Relaxed surfaces of MgZnSi2P4 (I-4)

Miller indices refer to the conventional cell with roughly a = 5.6 Å, c = 10.4 Å. A slab's termination, or an adsorbate's site, needn't be the most stable one. Unless it was free, the lattice is the bulk crystal's, which may come from another functional.

A (110) slab (3 Mg, 12 P, 6 Si and 3 Zn atoms), relaxed in r2SCAN with the first 8 atoms held:
24
Lattice="6.5165 0 0 -1.8313 6.2539 0 0 0 24.3208" pbc="T T F"
P -0.805 5.382 11.067
Zn 3.258 0 11.217
Si -0.916 3.127 11.217
P 3.468 2.388 11.367
P 0.186 2.489 13.088
Mg 0 0 13.171
Si 2.343 3.127 13.171
P 2.348 5.376 13.254
P 3.331 2.26 6.86
P -0.789 5.64 7.325
Si 3.051 0.338 7.748
Zn 5.288 3.272 7.702
Mg 2.397 3.036 9.132
P 2.542 5.545 9.189
Si -1.823 6.245 9.229
P 0.04 2.24 9.386
P 3.379 2.25 14.959
Si 1.42 6.251 15.135
Zn -0.887 3.063 15.184
P -0.716 5.482 15.353
Si 6.272 0.419 16.632
Mg 2.151 3.268 16.854
P 2.457 5.774 17.054
P -0.105 2.392 17.395

A (100) slab (4 Mg, 16 P, 8 Si and 4 Zn atoms), relaxed in r2SCAN:
32
Lattice="5.5255 0 0 0 10.4306 0 0 0 25.2762" pbc="T T F"
P 1.829 4.626 7.236
P 3.531 6.173 7.334
Si 0 5.327 8.545
Si 2.439 7.839 8.571
Mg 0.543 9.656 8.709
Zn 2.488 3.044 8.802
P 4.448 3.773 9.773
P 3.936 9.024 9.875
P 1.428 1.286 9.958
P 1.126 6.626 9.963
Mg 2.788 5.195 11.151
Si 2.813 10.423 11.226
Si 0.045 2.543 11.26
Zn 5.391 7.913 11.412
P 4.156 1.296 12.459
P 1.538 9.116 12.617
P 1.225 3.901 12.659
P 4.132 6.512 12.817
Zn 2.897 2.698 13.865
Si 5.476 5.207 14.05
Si 2.718 7.758 14.016
Mg 5.5 10.41 14.125
P 1.637 1.411 15.314
P 1.335 6.501 15.318
P 4.352 3.809 15.401
P 3.841 8.988 15.503
Zn 0.275 8.259 16.474
Mg 2.219 4.441 16.567
Si 2.763 0.112 16.731
Si 0.324 2.623 16.705
P 4.758 0.958 17.942
P 0.934 9.841 18.04

A (102) slab (6 Mg, 24 P, 12 Si and 6 Zn atoms), relaxed in r2SCAN with the first 16 atoms held:
48
Lattice="5.5255 0 0 0 15.1961 0 0 0 24.0279" pbc="T T F"
Mg 2.763 1.571 11.037
P 1.334 3.617 10.953
Si 2.763 5.37 11.037
P 1.546 7.276 10.975
Si 2.763 9.169 11.037
Zn 2.763 12.968 11.037
P 1.217 14.805 11.04
P 1.429 10.976 11.179
P 4.097 9.206 12.849
Zn 0 3.361 12.933
P 3.979 5.198 12.936
Mg 0 7.16 12.933
Si 0 10.959 12.933
P 4.309 12.865 12.871
Si 0 14.758 12.933
P 4.192 1.369 13.075
P 1.117 7.788 6.957
P 1.616 11.304 6.963
P 1.07 3.581 7.074
P 1.271 14.917 7.29
Mg 2.354 5.643 7.513
Zn 2.41 1.798 7.693
Si 2.358 9.338 7.692
Si 2.458 13.148 7.804
Si 0.08 3.588 9.029
Mg 0.073 11.136 9.022
P 4.309 1.707 9.07
Zn 0.029 7.326 9.103
P 4.185 13.192 9.113
Si 5.517 15.029 9.144
P 4.19 5.377 9.232
P 4.014 9.21 9.172
P 1.368 14.782 14.738
P 1.534 3.23 14.805
Si 2.764 5.093 14.844
Zn 2.756 8.974 14.824
P 1.255 10.799 14.797
Si 2.827 1.341 14.921
P 1.493 6.986 14.982
Mg 2.858 12.77 15.005
Si 5.185 7.045 16.142
Si 5.154 10.805 16.292
Zn 5.133 14.573 16.327
Mg 5.194 3.027 16.449
P 4.025 5.277 16.7
P 4.175 8.883 16.827
P 3.7 1.118 16.921
P 4.254 12.512 17.15

A (103) slab (8 Mg, 32 P, 16 Si and 8 Zn atoms), relaxed in r2SCAN with the first 22 atoms held:
64
Lattice="10.1748 0 0 3.0006 10.6358 0 0 0 26.091" pbc="T T F"
P 3.914 0.502 11.198
P 5.414 5.82 11.198
Mg 6.847 3.81 11.574
Mg 8.347 9.127 11.574
P 9.183 4.635 11.888
P 10.683 9.953 11.888
Si 10.434 2.798 12.31
Si 11.934 8.115 12.31
P 2.401 3.457 12.618
P 3.901 8.775 12.618
Si 3.846 1.786 13.046
Si 5.346 7.103 13.046
P 5.888 2.595 13.535
P 7.389 7.913 13.535
Zn 7.433 0.773 13.781
Zn 8.933 6.091 13.781
P 9.587 1.772 14.14
P 11.088 7.09 14.14
Mg 2.346 5.079 14.517
Mg 3.846 10.397 14.517
P 3.182 0.587 14.831
P 4.682 5.905 14.831
P 4.715 0.197 7.694
P 5.587 4.964 7.875
P 9.905 4.54 8.127
P 11.386 10.052 8.059
Si 5.584 10.629 8.111
Zn 7.674 3.903 8.361
Zn 9.248 9.202 8.396
Mg 1.379 2.633 8.574
Mg 2.506 8.151 8.793
P 4.956 8.625 8.835
P 3.941 3.683 8.861
Si 6.177 6.715 9.305
Si 4.857 1.654 9.395
P 8.336 7.41 9.626
P 6.99 2.143 9.77
Si 8.396 0.421 10.011
Si 9.825 5.714 9.988
P 10.416 1.352 10.558
P 11.86 6.607 10.576
Zn 3.278 4.829 10.836
Zn 4.732 10.147 10.818
Si 7.48 9.378 15.221
Si 5.866 4.083 15.255
P 8.016 4.745 15.634
P 9.603 10.088 15.675
Si 9.364 2.992 16.009
Si 11.058 8.36 16.01
P 1.311 3.662 16.392
P 2.99 9.055 16.547
Zn 3.002 2.04 16.701
Zn 4.6 7.265 16.76
P 6.646 8.448 17.137
P 4.85 3.462 17.215
Mg 8.392 6.603 17.24
Mg 6.236 1.156 17.587
Si 1.874 5.391 17.553
Si 0.137 0.268 17.692
P 8.76 1.824 17.842
P 10.729 7.135 17.924
P 3.996 5.327 18.177
Si 6.857 10.427 18.205
P 2.012 0.884 18.694
